Relaxed structures from a DFT study of chd adsorbed on Si-terminated C54-TiSi2(111)

They can include metastable forms and reference structures, such as a clean host or a free molecule. Learned potentials proposed many of the starting structures, and made any amorphous part.

A slab (C6H8Si48Ti24), relaxed in rev-vdW-DF2 with the first 30 atoms held:
86
Lattice="11.8869 0 0 -3.2621 11.4608 0 0 0 25" pbc="T T F"
Si 0.07 2.651 6
Si 6.014 2.651 6
Si 2.945 6.471 6
Si 8.889 6.471 6
Si -0.123 10.292 6
Si 5.82 10.292 6
Si 3.042 1.896 6.934
Si 8.986 1.896 6.934
Si -0.026 5.716 6.934
Si 5.917 5.716 6.934
Si 2.849 9.536 6.934
Si 8.792 9.536 6.934
Ti 5.072 0.384 7.256
Ti 11.016 0.384 7.256
Ti 2.004 4.204 7.256
Ti 7.947 4.204 7.256
Ti -1.065 8.024 7.256
Ti 4.879 8.024 7.256
Ti -0.968 3.448 8.19
Ti 4.975 3.448 8.19
Ti 1.907 7.269 8.19
Ti 7.85 7.269 8.19
Ti -1.162 11.089 8.19
Ti 4.782 11.089 8.19
Si 1.062 1.936 8.512
Si 7.005 1.936 8.512
Si 3.937 5.757 8.512
Si 9.88 5.757 8.512
Si 0.868 9.577 8.512
Si 6.812 9.577 8.512
Si 9.934 1.211 9.446
Si 3.99 1.216 9.48
Si 0.906 5.033 9.451
Si 6.861 5.024 9.47
Si 3.814 8.844 9.458
Si -2.143 8.854 9.452
Si 8.869 3.458 9.713
Si -0.154 7.28 9.728
Si 5.804 7.268 9.734
Si 2.727 11.082 9.723
Si 8.667 11.096 9.719
Si 2.905 3.468 9.789
Si 5.909 2.687 10.476
Si 2.81 6.49 10.515
Si 8.773 6.521 10.547
Si 5.699 10.338 10.55
Si -0.253 10.354 10.542
Si -0.041 2.731 10.593
Ti 7.94 1.189 11.121
Ti -1.078 5.01 11.115
Ti 1.798 8.819 11.102
Ti 7.746 8.822 11.126
Ti 1.996 1.228 11.183
Ti 4.855 4.963 11.198
Ti 4.944 0.437 11.886
Ti 10.859 0.412 11.873
Ti 7.856 4.266 11.89
Ti -1.224 8.099 11.893
Ti 4.769 8.096 11.885
Ti 1.823 4.27 11.999
Si 9.872 2.752 12.21
Si 0.724 6.598 12.246
Si -2.306 10.397 12.241
Si 3.631 10.384 12.233
Si 6.693 6.552 12.262
Si 3.694 2.585 12.778
Si 6.107 2.658 12.784
Si 3.049 6.547 12.841
Si 9.038 6.428 12.91
Si 0.045 10.218 12.895
Si 5.963 10.242 12.924
Si 0.25 2.321 13.055
H 2.411 0.775 14.466
C 3.337 2.739 14.723
C 2.602 4.031 14.737
C 1.239 4.108 14.741
H 3.2 4.943 14.806
H 0.738 5.079 14.773
C 0.434 2.856 14.9
H 4.31 2.854 15.223
C 2.55 1.522 15.267
H -0.584 3.078 15.257
C 1.165 1.872 15.82
H 0.576 0.95 15.947
H 3.154 1.018 16.038
H 1.259 2.346 16.815

A slab (C6H8Si48Ti24), relaxed in rev-vdW-DF2 with the first 30 atoms held:
86
Lattice="11.8869 0 0 -3.2621 11.4608 0 0 0 25" pbc="T T F"
Si 0.07 2.651 6
Si 6.014 2.651 6
Si 2.945 6.471 6
Si 8.889 6.471 6
Si -0.123 10.292 6
Si 5.82 10.292 6
Si 3.042 1.896 6.934
Si 8.986 1.896 6.934
Si -0.026 5.716 6.934
Si 5.917 5.716 6.934
Si 2.849 9.536 6.934
Si 8.792 9.536 6.934
Ti 5.072 0.384 7.256
Ti 11.016 0.384 7.256
Ti 2.004 4.204 7.256
Ti 7.947 4.204 7.256
Ti -1.065 8.024 7.256
Ti 4.879 8.024 7.256
Ti -0.968 3.448 8.19
Ti 4.975 3.448 8.19
Ti 1.907 7.269 8.19
Ti 7.85 7.269 8.19
Ti -1.162 11.089 8.19
Ti 4.782 11.089 8.19
Si 1.062 1.936 8.512
Si 7.005 1.936 8.512
Si 3.937 5.757 8.512
Si 9.88 5.757 8.512
Si 0.868 9.577 8.512
Si 6.812 9.577 8.512
Si 9.936 1.218 9.446
Si 3.985 1.219 9.453
Si 0.924 5.033 9.458
Si 6.871 5.03 9.455
Si 3.806 8.85 9.455
Si -2.134 8.859 9.485
Si 2.92 3.459 9.738
Si 8.861 3.45 9.726
Si 5.795 7.276 9.732
Si 2.738 11.094 9.727
Si 8.662 11.098 9.739
Si -0.149 7.283 9.756
Si -0.043 2.696 10.542
Si 5.893 2.7 10.54
Si 2.836 6.529 10.546
Si 8.767 6.542 10.513
Si 5.706 10.34 10.531
Si -0.204 10.356 10.515
Ti 7.942 1.178 11.114
Ti -1.082 5.003 11.129
Ti 4.866 5.002 11.125
Ti 1.801 8.832 11.124
Ti 7.755 8.843 11.142
Ti 1.991 1.171 11.151
Ti 10.863 0.45 11.881
Ti 4.933 0.466 11.858
Ti 7.779 4.242 11.887
Ti 1.869 4.263 11.903
Ti 4.729 8.091 11.894
Ti -1.224 8.073 12.018
Si 0.767 6.571 12.222
Si 3.803 2.74 12.269
Si 9.752 2.744 12.251
Si 6.677 6.573 12.254
Si 3.594 10.391 12.279
Si -2.364 10.37 12.63
Si 9.002 6.31 12.834
Si 0.203 2.601 12.9
Si 6.14 2.588 12.906
Si 3.096 6.402 12.912
Si 0.139 10.225 12.92
Si 5.933 10.258 12.885
C -2.535 10.28 14.627
H 1.738 0.74 14.792
C -0.849 8.481 14.791
C -2.172 8.849 14.772
C 0.145 9.58 14.777
H 8.29 10.448 14.848
H -0.545 7.442 14.942
H 8.921 8.11 14.895
H 1.176 9.226 14.937
C -1.639 11.283 15.394
H 3.768 0.042 15.737
C -0.256 10.706 15.743
H 1.106 0.126 16.318
H -0.272 10.28 16.762

A slab (C6H8Si48Ti24), relaxed in rev-vdW-DF2 with the first 30 atoms held:
86
Lattice="11.8869 0 0 -3.2621 11.4608 0 0 0 25" pbc="T T F"
Si 0.07 2.651 6
Si 6.014 2.651 6
Si 2.945 6.471 6
Si 8.889 6.471 6
Si -0.123 10.292 6
Si 5.82 10.292 6
Si 3.042 1.896 6.934
Si 8.986 1.896 6.934
Si -0.026 5.716 6.934
Si 5.917 5.716 6.934
Si 2.849 9.536 6.934
Si 8.792 9.536 6.934
Ti 5.072 0.384 7.256
Ti 11.016 0.384 7.256
Ti 2.004 4.204 7.256
Ti 7.947 4.204 7.256
Ti -1.065 8.024 7.256
Ti 4.879 8.024 7.256
Ti -0.968 3.448 8.19
Ti 4.975 3.448 8.19
Ti 1.907 7.269 8.19
Ti 7.85 7.269 8.19
Ti -1.162 11.089 8.19
Ti 4.782 11.089 8.19
Si 1.062 1.936 8.512
Si 7.005 1.936 8.512
Si 3.937 5.757 8.512
Si 9.88 5.757 8.512
Si 0.868 9.577 8.512
Si 6.812 9.577 8.512
Si 0.922 5.029 9.445
Si 3.778 8.854 9.448
Si 3.996 1.214 9.452
Si 9.947 1.203 9.459
Si 6.87 5.037 9.48
Si -2.147 8.845 9.469
Si 8.864 3.444 9.729
Si 2.918 3.455 9.714
Si -0.139 7.279 9.716
Si 2.721 11.101 9.73
Si 8.677 11.088 9.735
Si 5.774 7.289 9.785
Si -0.054 2.695 10.547
Si 5.888 2.716 10.546
Si 8.789 6.511 10.475
Si -0.237 10.343 10.547
Si 5.679 10.311 10.511
Si 2.824 6.549 10.588
Ti 1.994 1.181 11.123
Ti 7.933 1.177 11.108
Ti -1.065 5.012 11.127
Ti 1.8 8.835 11.11
Ti 4.881 5.051 11.18
Ti 7.736 8.787 11.19
Ti 4.916 0.462 11.896
Ti 10.901 0.451 11.888
Ti 1.837 4.226 11.863
Ti 7.815 4.268 11.896
Ti -1.149 8.085 11.891
Ti 4.674 8.079 12.002
Si 9.759 2.743 12.236
Si 3.827 2.759 12.229
Si 0.892 6.582 12.243
Si -2.319 10.37 12.262
Si 3.596 10.414 12.268
Si 6.583 6.447 12.769
Si 9.011 6.455 12.78
Si 5.929 10.332 12.834
Si 0.203 2.6 12.921
Si 6.172 2.591 12.902
Si 0.026 10.254 12.91
Si 3.158 6.103 13.048
H 4.659 4.39 14.569
C 6.374 6.877 14.685
C 5.341 7.952 14.759
C 3.543 6.233 14.939
C 4.02 7.642 14.907
H 5.661 8.986 14.9
H 7.354 7.289 14.979
H 3.281 8.439 15.029
C 4.586 5.165 15.352
H 6.728 4.903 15.546
H 2.597 6.142 15.49
C 5.99 5.72 15.62
H 4.219 4.64 16.249
H 6.041 6.11 16.653

A slab (C6H8Si48Ti24), relaxed in rev-vdW-DF2 with the first 30 atoms held:
86
Lattice="11.8869 0 0 -3.2621 11.4608 0 0 0 25" pbc="T T F"
Si 0.07 2.651 6
Si 6.014 2.651 6
Si 2.945 6.471 6
Si 8.889 6.471 6
Si -0.123 10.292 6
Si 5.82 10.292 6
Si 3.042 1.896 6.934
Si 8.986 1.896 6.934
Si -0.026 5.716 6.934
Si 5.917 5.716 6.934
Si 2.849 9.536 6.934
Si 8.792 9.536 6.934
Ti 5.072 0.384 7.256
Ti 11.016 0.384 7.256
Ti 2.004 4.204 7.256
Ti 7.947 4.204 7.256
Ti -1.065 8.024 7.256
Ti 4.879 8.024 7.256
Ti -0.968 3.448 8.19
Ti 4.975 3.448 8.19
Ti 1.907 7.269 8.19
Ti 7.85 7.269 8.19
Ti -1.162 11.089 8.19
Ti 4.782 11.089 8.19
Si 1.062 1.936 8.512
Si 7.005 1.936 8.512
Si 3.937 5.757 8.512
Si 9.88 5.757 8.512
Si 0.868 9.577 8.512
Si 6.812 9.577 8.512
Si 3.99 1.21 9.453
Si 9.933 1.21 9.477
Si 0.922 5.026 9.469
Si 6.858 5.028 9.45
Si -2.135 8.848 9.462
Si 3.802 8.854 9.456
Si 2.924 3.456 9.721
Si -0.145 7.27 9.743
Si 5.795 7.275 9.735
Si 2.725 11.095 9.73
Si 8.672 11.09 9.737
Si 8.868 3.454 9.77
Si -0.049 2.679 10.474
Si 2.834 6.525 10.546
Si 8.763 6.51 10.53
Si -0.245 10.342 10.547
Si 5.692 10.355 10.539
Si 5.882 2.711 10.573
Ti 1.995 1.193 11.136
Ti 4.872 5.006 11.116
Ti 1.802 8.826 11.134
Ti 7.738 8.825 11.117
Ti 7.941 1.223 11.183
Ti -1.085 4.966 11.178
Ti 4.93 0.446 11.886
Ti 10.867 0.476 11.892
Ti 7.771 4.25 11.887
Ti 1.903 4.271 11.898
Ti -1.2 8.092 11.903
Ti 4.734 8.099 11.9
Si 3.921 2.761 12.23
Si -2.337 10.397 12.248
Si 0.743 6.559 12.261
Si 6.682 6.575 12.261
Si 3.626 10.402 12.256
Si 0.094 2.707 12.772
Si 9.542 2.626 12.878
Si 3.088 6.437 12.908
Si 9.022 6.435 12.878
Si 5.966 10.25 12.888
Si 0.002 10.267 12.913
Si 6.229 2.461 13.056
H 6.994 4.771 14.577
C 9.364 2.649 14.896
C 6.503 2.693 15.008
C 8.607 1.429 15.229
H 10.415 2.56 15.213
H 9.247 4.804 15.204
C 7.251 1.464 15.327
H 9.147 0.492 15.381
H 5.475 2.67 15.403
C 7.218 4.018 15.356
C 8.739 3.888 15.55
H 6.691 0.552 15.552
H 6.777 4.423 16.282
H 8.951 3.805 16.63
